Relaxed structures from a DFT study of these cases:
- MoF6 adsorbed on a full inhibitor layer of ethanol (bound by EtOH → C2H5O* + ½ H2; 6.7 per nm²) on bare TiN(100)
- the reaction MoF6 → MoF6* (between the inhibitors) at a full inhibitor layer of ethanol (bound by EtOH → C2H5O* + ½ H2; 6.7 per nm²) on bare TiN(100)
- the reaction [C2H5O]* + MoF6 → F* + [C2H5O]MoF5 at a full inhibitor layer of ethanol (bound by EtOH → C2H5O* + ½ H2; 6.7 per nm²) on bare TiN(100)
- MoF6 adsorbed on a full inhibitor layer of ethanol (bound by EtOH → C2H5O* + ½ H2; 6.7 per nm²), less one molecule per cell, on bare TiN(100)

They can include metastable forms and reference structures, such as a clean host or a free molecule. Learned potentials proposed many of the starting structures, and made any amorphous part.

A slab (C24H60N80O12Ti80), relaxed in r2SCAN+rVV10 with the first 80 atoms held:
256
Lattice="13.3585 0 0 0 13.3585 0 0 0 25" pbc="T T F"
N 0 0 6
N 6.679 0 6
Ti 4.676 0.668 6
Ti 11.355 0.668 6
N 2.672 1.336 6
N 9.351 1.336 6
Ti 0.668 2.004 6
Ti 7.347 2.004 6
N 5.343 2.672 6
N 12.023 2.672 6
Ti 3.34 3.34 6
Ti 10.019 3.34 6
N 1.336 4.008 6
N 8.015 4.008 6
Ti 6.011 4.676 6
Ti 12.691 4.676 6
N 4.008 5.343 6
N 10.687 5.343 6
Ti 2.004 6.011 6
Ti 8.683 6.011 6
N 0 6.679 6
N 6.679 6.679 6
Ti 4.676 7.347 6
Ti 11.355 7.347 6
N 2.672 8.015 6
N 9.351 8.015 6
Ti 0.668 8.683 6
Ti 7.347 8.683 6
N 5.343 9.351 6
N 12.023 9.351 6
Ti 3.34 10.019 6
Ti 10.019 10.019 6
N 1.336 10.687 6
N 8.015 10.687 6
Ti 6.011 11.355 6
Ti 12.691 11.355 6
N 4.008 12.023 6
N 10.687 12.023 6
Ti 2.004 12.691 6
Ti 8.683 12.691 6
Ti 0 0 8.112
Ti 6.679 0 8.112
N 4.676 0.668 8.112
N 11.355 0.668 8.112
Ti 2.672 1.336 8.112
Ti 9.351 1.336 8.112
N 0.668 2.004 8.112
N 7.347 2.004 8.112
Ti 5.343 2.672 8.112
Ti 12.023 2.672 8.112
N 3.34 3.34 8.112
N 10.019 3.34 8.112
Ti 1.336 4.008 8.112
Ti 8.015 4.008 8.112
N 6.011 4.676 8.112
N 12.691 4.676 8.112
Ti 4.008 5.343 8.112
Ti 10.687 5.343 8.112
N 2.004 6.011 8.112
N 8.683 6.011 8.112
Ti 0 6.679 8.112
Ti 6.679 6.679 8.112
N 4.676 7.347 8.112
N 11.355 7.347 8.112
Ti 2.672 8.015 8.112
Ti 9.351 8.015 8.112
N 0.668 8.683 8.112
N 7.347 8.683 8.112
Ti 5.343 9.351 8.112
Ti 12.023 9.351 8.112
N 3.34 10.019 8.112
N 10.019 10.019 8.112
Ti 1.336 10.687 8.112
Ti 8.015 10.687 8.112
N 6.011 11.355 8.112
N 12.691 11.355 8.112
Ti 4.008 12.023 8.112
Ti 10.687 12.023 8.112
N 2.004 12.691 8.112
N 8.683 12.691 8.112
Ti 4.671 0.642 10.22
Ti 11.349 0.679 10.22
N 9.347 1.336 10.245
Ti 0.669 2.005 10.214
Ti 7.347 2.005 10.232
N 5.347 2.673 10.243
Ti 3.345 3.326 10.22
Ti 10.023 3.373 10.226
N 1.332 4.019 10.234
Ti 6.022 4.711 10.225
Ti 12.647 4.652 10.215
Ti 2.042 6.038 10.211
Ti 8.675 5.976 10.225
N 0.001 6.668 10.234
Ti 4.672 7.319 10.22
Ti 11.347 7.353 10.229
N 9.348 8.014 10.248
Ti 0.667 8.682 10.214
Ti 7.348 8.682 10.23
N 5.347 9.352 10.242
Ti 3.344 10.006 10.217
Ti 10.024 10.046 10.222
N 1.333 10.698 10.232
Ti 12.651 11.329 10.21
Ti 6.021 11.39 10.222
Ti 2.042 12.719 10.209
Ti 8.675 12.654 10.222
N 0.002 13.348 10.231
N 6.682 0.007 10.263
N 2.675 1.341 10.254
N 12.018 2.668 10.257
N 8.012 4.001 10.264
N 4.012 5.335 10.265
N 10.682 5.351 10.273
N 6.683 6.685 10.263
N 2.675 8.019 10.254
N 12.019 9.344 10.259
N 8.012 10.68 10.266
N 4.011 12.015 10.263
N 10.682 12.03 10.264
Ti 13.356 0.014 12.199
Ti 9.354 1.338 12.214
Ti 5.337 2.668 12.216
Ti 1.341 3.989 12.202
Ti -0.001 6.692 12.202
Ti 9.352 8.023 12.221
Ti 5.339 9.348 12.212
Ti 1.341 10.672 12.199
N 4.669 0.681 12.315
N 11.361 0.678 12.301
N 0.671 2.002 12.288
N 7.346 2.001 12.307
N 3.328 3.325 12.305
N 10.023 3.329 12.327
N 6.016 4.665 12.304
N 12.709 4.68 12.309
N 1.988 6.009 12.313
N 8.679 6.02 12.315
N 4.671 7.36 12.314
N 11.359 7.359 12.329
N 0.671 8.683 12.289
N 7.345 8.683 12.305
N 3.331 10.006 12.299
N 10.025 10.008 12.318
N 6.01 11.344 12.292
N 12.707 11.363 12.305
N 1.988 12.687 12.307
N 8.681 12.702 12.303
Ti 3.989 5.354 12.527
Ti 3.99 12.031 12.519
Ti 10.7 12.017 12.54
Ti 6.688 0 12.577
Ti 2.664 1.336 12.57
Ti 12.028 2.666 12.552
Ti 8.002 4.001 12.592
Ti 10.693 5.348 12.591
Ti 6.694 6.678 12.583
Ti 2.667 8.022 12.56
Ti 12.034 9.354 12.553
Ti 8.002 10.684 12.596
O 4 5.153 14.347
O 3.988 11.832 14.34
O 6.642 0.088 14.377
O 2.507 1.238 14.389
O 12.226 2.69 14.373
O 8.026 3.877 14.389
O 10.792 5.484 14.389
O 6.647 6.786 14.388
O 2.524 7.958 14.38
O 12.232 9.456 14.368
O 7.973 10.656 14.376
O 10.695 12.213 14.361
H 4.484 3.174 14.602
H 10.441 0.866 14.675
H 4.37 9.844 14.656
H 13.181 4.416 14.903
H 0.816 2.946 14.963
H 1.774 6.153 14.981
H 0.78 9.899 14.983
H 12.976 11.257 14.983
H 1.848 12.754 14.979
H 0.637 0.704 15.054
C 4.583 4.147 15.125
H 11.231 7.346 15.119
H 0.643 7.531 15.069
H 4.867 7.47 15.125
C 4.551 10.826 15.132
C 10.183 13.259 15.144
C 1.7 0.453 15.232
H 8.482 2.058 15.194
C 13.169 3.351 15.173
H 5.653 4.358 15.241
C 1.69 7.219 15.235
H 6.23 8.609 15.2
H 10.125 9.334 15.221
C 13.092 10.186 15.202
H 5.636 10.986 15.183
H 9.087 13.176 15.175
H 4.895 0.57 15.311
H 6.147 1.827 15.322
C 5.941 7.555 15.329
H 8.687 8.269 15.256
C 5.972 0.745 15.419
C 8.632 3.128 15.408
H 9.712 3.325 15.392
C 11.225 6.299 15.445
H 12.264 6.04 15.698
C 9.187 9.119 15.735
C 8.293 10.336 15.693
H 8.788 11.197 16.157
H 2.819 3.828 16.308
H 7.362 10.158 16.252
H 9.311 6.335 16.415
H 2.851 10.647 16.438
C 3.884 4.014 16.464
C 3.931 10.794 16.514
C 10.773 13.247 16.54
H 11.863 13.298 16.487
C 12.841 3.193 16.643
C 2.049 0.685 16.688
C 10.349 6.12 16.667
C 6.244 7.112 16.747
C 2.074 7.429 16.685
C 12.779 9.924 16.663
C 6.472 0.262 16.767
H 6.987 3.171 16.818
C 8.037 3.462 16.764
H 11.839 3.576 16.844
H 3.11 7.124 16.84
H 9.414 8.838 16.766
H 3.096 0.431 16.862
H 7.533 0.484 16.894
H 12.87 2.143 16.936
H 5.996 6.058 16.879
H 12.857 8.859 16.891
H 11.766 10.255 16.891
H 6.337 12.541 16.859
H 1.896 1.726 16.97
H 4.298 3.175 17.029
H 8.103 4.532 16.955
H 10.404 5.098 17.043
H 7.299 7.25 16.989
H 1.975 8.477 16.969
H 4.117 11.728 17.048
H 10.418 0.751 17.109
H 3.995 4.924 17.056
H 4.349 9.97 17.098
H 10.498 12.338 17.079
H 1.43 0.054 17.332
H 0.197 3.747 17.259
H 1.435 6.829 17.339
H 0.117 10.469 17.305
H 10.67 6.798 17.462
H 5.65 7.697 17.455
H 5.922 0.751 17.576
H 8.577 2.932 17.553

A slab (C24F6H60MoN80O12Ti80), relaxed in r2SCAN+rVV10 with the first 80 atoms held:
263
Lattice="13.3585 0 0 0 13.3585 0 0 0 27.5" pbc="T T F"
N 0 0 6
N 6.679 0 6
Ti 4.676 0.668 6
Ti 11.355 0.668 6
N 2.672 1.336 6
N 9.351 1.336 6
Ti 0.668 2.004 6
Ti 7.347 2.004 6
N 5.343 2.672 6
N 12.023 2.672 6
Ti 3.34 3.34 6
Ti 10.019 3.34 6
N 1.336 4.008 6
N 8.015 4.008 6
Ti 6.011 4.676 6
Ti 12.691 4.676 6
N 4.008 5.343 6
N 10.687 5.343 6
Ti 2.004 6.011 6
Ti 8.683 6.011 6
N 0 6.679 6
N 6.679 6.679 6
Ti 4.676 7.347 6
Ti 11.355 7.347 6
N 2.672 8.015 6
N 9.351 8.015 6
Ti 0.668 8.683 6
Ti 7.347 8.683 6
N 5.343 9.351 6
N 12.023 9.351 6
Ti 3.34 10.019 6
Ti 10.019 10.019 6
N 1.336 10.687 6
N 8.015 10.687 6
Ti 6.011 11.355 6
Ti 12.691 11.355 6
N 4.008 12.023 6
N 10.687 12.023 6
Ti 2.004 12.691 6
Ti 8.683 12.691 6
Ti 0 0 8.112
Ti 6.679 0 8.112
N 4.676 0.668 8.112
N 11.355 0.668 8.112
Ti 2.672 1.336 8.112
Ti 9.351 1.336 8.112
N 0.668 2.004 8.112
N 7.347 2.004 8.112
Ti 5.343 2.672 8.112
Ti 12.023 2.672 8.112
N 3.34 3.34 8.112
N 10.019 3.34 8.112
Ti 1.336 4.008 8.112
Ti 8.015 4.008 8.112
N 6.011 4.676 8.112
N 12.691 4.676 8.112
Ti 4.008 5.343 8.112
Ti 10.687 5.343 8.112
N 2.004 6.011 8.112
N 8.683 6.011 8.112
Ti 0 6.679 8.112
Ti 6.679 6.679 8.112
N 4.676 7.347 8.112
N 11.355 7.347 8.112
Ti 2.672 8.015 8.112
Ti 9.351 8.015 8.112
N 0.668 8.683 8.112
N 7.347 8.683 8.112
Ti 5.343 9.351 8.112
Ti 12.023 9.351 8.112
N 3.34 10.019 8.112
N 10.019 10.019 8.112
Ti 1.336 10.687 8.112
Ti 8.015 10.687 8.112
N 6.011 11.355 8.112
N 12.691 11.355 8.112
Ti 4.008 12.023 8.112
Ti 10.687 12.023 8.112
N 2.004 12.691 8.112
N 8.683 12.691 8.112
Ti 4.662 0.642 10.22
Ti 11.371 0.656 10.231
Ti 0.672 1.98 10.225
Ti 7.346 2.003 10.222
N 5.344 2.674 10.244
Ti 3.336 3.331 10.226
Ti 10.021 3.376 10.227
Ti 6.017 4.715 10.221
Ti 12.656 4.656 10.233
Ti 2.044 6.037 10.217
Ti 8.677 5.972 10.218
N 0.006 6.668 10.234
Ti 4.665 7.316 10.219
Ti 11.35 7.344 10.222
N 9.349 8.014 10.241
Ti 0.663 8.679 10.214
Ti 7.345 8.681 10.216
N 12.023 9.347 10.249
N 5.345 9.352 10.237
Ti 3.344 10.016 10.212
Ti 10.033 10.046 10.212
N 1.334 10.699 10.239
Ti 6.02 11.395 10.211
Ti 12.664 11.352 10.218
Ti 2.018 12.734 10.222
Ti 8.675 12.655 10.215
N 6.681 0.008 10.254
N 2.674 1.345 10.255
N 9.357 1.335 10.251
N 12.02 2.663 10.288
N 1.327 4.012 10.255
N 8.011 4.001 10.256
N 4.009 5.336 10.265
N 10.685 5.347 10.27
N 6.681 6.686 10.257
N 2.674 8.021 10.254
N 8.013 10.68 10.258
N 4.005 12.021 10.257
N 10.684 12.025 10.256
N 0.002 13.353 10.263
Ti 9.344 1.338 12.213
Ti 5.344 2.668 12.21
Ti 1.337 3.996 12.229
Ti 0.004 6.684 12.206
Ti 9.352 8.024 12.206
Ti 5.34 9.35 12.199
Ti 1.34 10.674 12.204
N 4.682 0.684 12.302
N 11.338 0.661 12.298
N 0.668 2.013 12.317
N 7.345 1.999 12.297
N 3.339 3.338 12.308
N 10.019 3.332 12.326
N 6.011 4.671 12.302
N 12.708 4.675 12.349
N 1.994 6.014 12.338
N 8.676 6.026 12.294
N 4.678 7.364 12.301
N 11.36 7.36 12.304
N 0.674 8.683 12.288
N 7.344 8.682 12.282
N 3.34 10.019 12.284
N 10.019 9.991 12.299
N 5.999 11.347 12.271
N 12.703 11.335 12.275
N 2.008 12.693 12.297
N 8.68 12.698 12.279
Ti 12.018 2.668 12.427
Ti 0.003 0.002 12.47
Ti 3.995 12.031 12.54
Ti 7.997 4.006 12.574
Ti 3.995 5.351 12.562
Ti 10.694 5.352 12.6
Ti 6.702 6.688 12.564
Ti 2.675 8.042 12.571
Ti 12.036 9.338 12.574
Ti 7.989 10.676 12.562
Ti 10.684 12 12.552
Ti 6.698 13.356 12.563
Ti 2.681 1.362 12.657
O 7.878 10.659 14.324
O 4.017 11.869 14.34
O 10.622 12.049 14.336
F 13.345 13.268 14.263
O 6.733 0.069 14.359
O 2.715 1.389 14.427
O 7.994 3.915 14.351
O 4.049 5.217 14.375
O 10.742 5.584 14.362
O 6.701 6.845 14.374
O 2.641 8.146 14.366
O 12.223 9.416 14.364
F 11.897 2.484 14.466
H 10.821 7.545 14.917
H 6.108 8.723 14.909
H 0.737 9.952 14.992
H 10.782 0.541 15.146
H 4.637 3.378 15.053
H 5.879 4.655 15.088
H 4.91 7.438 15.143
H 4.211 9.971 15.051
H 5.667 10.999 15.124
H 6.257 1.865 15.201
C 5.974 7.68 15.241
H 12.835 11.193 15.166
H 9.177 13.155 15.244
H 8.738 2.238 15.255
C 4.821 4.444 15.271
C 13.04 10.124 15.271
C 4.582 10.982 15.271
C 10.255 12.964 15.344
H 5.073 0.564 15.404
C 6.143 0.79 15.406
C 8.661 3.32 15.439
H 0.399 5.302 15.415
C 10.882 6.553 15.376
H 8.905 8.534 15.411
H 10.105 9.841 15.402
H 9.673 3.723 15.47
H 2.051 4.663 15.5
H 1.049 7.534 15.487
H 2.546 6.591 15.643
C 2.146 7.602 15.556
H 2.908 13.132 15.616
C 2.453 0.76 15.671
C 8.081 10.471 15.687
H 1.38 0.623 15.75
O 0.575 3.328 15.835
H 11.885 6.462 15.808
C 9.195 9.478 15.876
C 1.071 4.647 15.984
H 8.838 6.407 15.992
H 7.153 10.108 16.147
H 8.304 11.437 16.142
C 9.829 6.372 16.445
Mo 12.405 2.537 16.489
F 12.913 0.746 16.628
F 11.74 4.304 16.6
H 2.218 9.467 16.625
C 6.774 0.445 16.742
C 7.935 3.584 16.741
C 4.461 4.731 16.718
C 6.426 7.545 16.684
C 12.796 9.665 16.695
C 4.242 11.347 16.705
C 10.597 12.459 16.732
H 7.821 0.751 16.779
H 4.046 1.74 16.789
H 6.959 3.103 16.757
H 7.434 7.92 16.832
C 2.547 8.438 16.751
H 13.017 8.603 16.817
H 11.666 12.286 16.816
C 2.977 1.533 16.859
F 10.622 2.074 16.9
H 7.79 4.654 16.881
H 4.387 5.806 16.885
H 3.63 8.437 16.873
H 9.384 9.291 16.935
H 3.165 11.322 16.878
H 6.721 12.73 16.921
H 2.447 2.474 16.977
H 3.519 4.275 17.002
H 9.959 5.422 16.951
H 6.407 6.501 16.993
H 11.757 9.833 16.971
H 10.075 11.537 16.971
H 4.601 12.342 16.96
H 9.912 7.169 17.185
H 5.755 8.105 17.34
H 5.232 4.338 17.383
C 1.133 5.065 17.443
H 0.063 10.235 17.385
H 4.71 10.631 17.386
H 10.324 13.214 17.468
H 6.246 0.951 17.553
H 8.528 3.198 17.572
H 1.725 5.971 17.55
H 2.097 8.052 17.667
H 2.802 0.941 17.762
H 0.135 5.238 17.84
H 1.6 4.287 18.046
F 12.898 2.675 18.285

A slab (C24F6H60MoN80O12Ti80, net moment 1.2 μB), relaxed in r2SCAN+rVV10 with the first 80 atoms held:
263
Lattice="13.3585 0 0 0 13.3585 0 0 0 27.5" pbc="T T F"
N 0 0 6
N 6.679 0 6
Ti 4.676 0.668 6
Ti 11.355 0.668 6
N 2.672 1.336 6
N 9.351 1.336 6
Ti 0.668 2.004 6
Ti 7.347 2.004 6
N 5.343 2.672 6
N 12.023 2.672 6
Ti 3.34 3.34 6
Ti 10.019 3.34 6
N 1.336 4.008 6
N 8.015 4.008 6
Ti 6.011 4.676 6
Ti 12.691 4.676 6
N 4.008 5.343 6
N 10.687 5.343 6
Ti 2.004 6.011 6
Ti 8.683 6.011 6
N 0 6.679 6
N 6.679 6.679 6
Ti 4.676 7.347 6
Ti 11.355 7.347 6
N 2.672 8.015 6
N 9.351 8.015 6
Ti 0.668 8.683 6
Ti 7.347 8.683 6
N 5.343 9.351 6
N 12.023 9.351 6
Ti 3.34 10.019 6
Ti 10.019 10.019 6
N 1.336 10.687 6
N 8.015 10.687 6
Ti 6.011 11.355 6
Ti 12.691 11.355 6
N 4.008 12.023 6
N 10.687 12.023 6
Ti 2.004 12.691 6
Ti 8.683 12.691 6
Ti 0 0 8.112
Ti 6.679 0 8.112
N 4.676 0.668 8.112
N 11.355 0.668 8.112
Ti 2.672 1.336 8.112
Ti 9.351 1.336 8.112
N 0.668 2.004 8.112
N 7.347 2.004 8.112
Ti 5.343 2.672 8.112
Ti 12.023 2.672 8.112
N 3.34 3.34 8.112
N 10.019 3.34 8.112
Ti 1.336 4.008 8.112
Ti 8.015 4.008 8.112
N 6.011 4.676 8.112
N 12.691 4.676 8.112
Ti 4.008 5.343 8.112
Ti 10.687 5.343 8.112
N 2.004 6.011 8.112
N 8.683 6.011 8.112
Ti 0 6.679 8.112
Ti 6.679 6.679 8.112
N 4.676 7.347 8.112
N 11.355 7.347 8.112
Ti 2.672 8.015 8.112
Ti 9.351 8.015 8.112
N 0.668 8.683 8.112
N 7.347 8.683 8.112
Ti 5.343 9.351 8.112
Ti 12.023 9.351 8.112
N 3.34 10.019 8.112
N 10.019 10.019 8.112
Ti 1.336 10.687 8.112
Ti 8.015 10.687 8.112
N 6.011 11.355 8.112
N 12.691 11.355 8.112
Ti 4.008 12.023 8.112
Ti 10.687 12.023 8.112
N 2.004 12.691 8.112
N 8.683 12.691 8.112
Ti 4.661 0.642 10.22
Ti 11.371 0.658 10.23
Ti 0.671 1.981 10.224
Ti 7.346 2.003 10.222
N 5.344 2.674 10.244
Ti 3.336 3.331 10.227
Ti 10.022 3.376 10.227
Ti 6.017 4.715 10.221
Ti 12.656 4.655 10.231
Ti 2.044 6.038 10.217
Ti 8.677 5.972 10.218
N 0.006 6.667 10.235
Ti 4.665 7.316 10.219
Ti 11.35 7.344 10.222
N 9.349 8.014 10.242
Ti 0.663 8.678 10.215
Ti 7.345 8.681 10.216
N 12.023 9.347 10.248
N 5.345 9.352 10.237
Ti 3.344 10.016 10.212
Ti 10.033 10.046 10.211
N 1.333 10.698 10.24
Ti 6.019 11.395 10.212
Ti 12.663 11.352 10.218
Ti 2.018 12.733 10.222
Ti 8.676 12.655 10.216
N 6.681 0.008 10.254
N 2.674 1.345 10.254
N 9.356 1.335 10.252
N 12.02 2.664 10.289
N 1.328 4.012 10.255
N 8.011 4.001 10.256
N 4.01 5.336 10.265
N 10.685 5.347 10.268
N 6.681 6.685 10.256
N 2.674 8.021 10.254
N 8.013 10.68 10.257
N 4.004 12.021 10.256
N 10.684 12.025 10.255
N 0.002 13.353 10.262
Ti 9.346 1.338 12.214
Ti 5.343 2.668 12.211
Ti 1.337 3.996 12.229
Ti 0.004 6.684 12.208
Ti 9.352 8.025 12.207
Ti 5.339 9.35 12.2
Ti 1.34 10.673 12.205
N 4.682 0.685 12.303
N 11.339 0.662 12.296
N 0.665 2.015 12.316
N 7.345 1.999 12.297
N 3.339 3.338 12.308
N 10.02 3.332 12.322
N 6.012 4.67 12.302
N 12.707 4.673 12.345
N 1.993 6.013 12.337
N 8.677 6.026 12.295
N 4.678 7.364 12.301
N 11.361 7.36 12.303
N 0.674 8.683 12.289
N 7.344 8.682 12.282
N 3.34 10.019 12.285
N 10.019 9.991 12.3
N 5.999 11.347 12.272
N 12.702 11.335 12.274
N 2.008 12.692 12.295
N 8.681 12.699 12.279
Ti 0.001 0.001 12.472
Ti 12.018 2.669 12.461
Ti 3.994 12.031 12.543
Ti 7.998 4.004 12.58
Ti 3.995 5.351 12.564
Ti 10.693 5.352 12.604
Ti 6.703 6.688 12.565
Ti 2.675 8.042 12.575
Ti 12.036 9.339 12.576
Ti 7.988 10.676 12.563
Ti 10.683 11.999 12.557
Ti 6.698 13.356 12.564
Ti 2.681 1.361 12.66
O 7.876 10.657 14.323
O 4.014 11.874 14.342
O 10.621 12.053 14.336
F 13.345 13.263 14.259
O 6.731 0.072 14.358
O 2.707 1.381 14.426
F 11.899 2.504 14.437
O 8.009 3.909 14.353
O 4.053 5.214 14.373
O 10.746 5.588 14.361
O 6.698 6.844 14.374
O 2.642 8.143 14.367
O 12.224 9.421 14.363
H 10.833 7.545 14.926
H 6.102 8.72 14.912
H 0.738 9.956 14.994
H 4.613 3.367 15.051
H 5.874 4.627 15.085
H 4.908 7.431 15.149
H 4.23 9.983 15.067
H 5.672 11.031 15.136
H 10.785 0.538 15.163
H 6.264 1.868 15.203
C 5.972 7.676 15.244
H 12.834 11.195 15.173
H 9.175 13.154 15.245
H 8.754 2.233 15.259
C 4.814 4.43 15.27
C 13.04 10.125 15.274
C 4.588 11.001 15.282
H 5.072 0.573 15.403
C 6.144 0.794 15.407
C 8.676 3.315 15.444
H 0.362 5.311 15.43
C 10.886 6.551 15.382
H 8.908 8.529 15.403
H 10.104 9.841 15.4
C 10.253 12.962 15.352
H 9.689 3.717 15.475
H 2.024 4.697 15.494
H 1.065 7.526 15.505
C 2.16 7.607 15.567
H 2.86 13.128 15.626
C 2.428 0.766 15.675
H 2.571 6.601 15.663
C 8.078 10.463 15.686
H 1.352 0.655 15.753
H 11.885 6.448 15.819
O 0.577 3.34 15.862
C 9.194 9.472 15.872
C 1.05 4.666 15.992
H 8.839 6.408 15.989
H 7.15 10.095 16.143
H 8.298 11.428 16.145
C 9.829 6.369 16.445
Mo 12.42 2.534 16.542
F 11.743 4.317 16.647
H 2.216 9.484 16.617
C 6.773 0.445 16.742
F 12.898 0.717 16.66
C 7.95 3.578 16.745
C 4.458 4.722 16.715
C 6.429 7.54 16.685
C 12.797 9.66 16.696
C 4.238 11.37 16.712
C 10.586 12.447 16.737
H 7.82 0.748 16.781
H 4.039 1.719 16.792
H 6.974 3.097 16.762
H 7.437 7.918 16.831
C 2.559 8.46 16.751
H 13.019 8.599 16.815
H 11.654 12.273 16.826
C 2.966 1.536 16.859
F 10.63 2.051 16.91
H 7.805 4.648 16.887
H 9.961 5.417 16.947
H 4.408 5.798 16.886
H 3.643 8.474 16.865
H 9.383 9.282 16.93
H 3.163 11.329 16.884
H 6.716 12.73 16.92
H 2.454 2.487 16.968
H 3.505 4.288 16.997
H 6.414 6.496 16.992
H 11.758 9.827 16.973
H 10.058 11.529 16.973
H 4.582 12.372 16.961
H 9.912 7.162 17.189
H 5.758 8.097 17.345
H 5.219 4.311 17.381
C 1.128 5.093 17.449
H 0.064 10.229 17.387
H 4.717 10.666 17.398
H 10.316 13.204 17.473
H 6.245 0.951 17.553
H 8.545 3.192 17.574
H 1.719 6 17.55
H 2.121 8.077 17.673
H 2.774 0.954 17.764
H 0.133 5.263 17.854
H 1.601 4.316 18.049
F 12.932 2.677 18.337
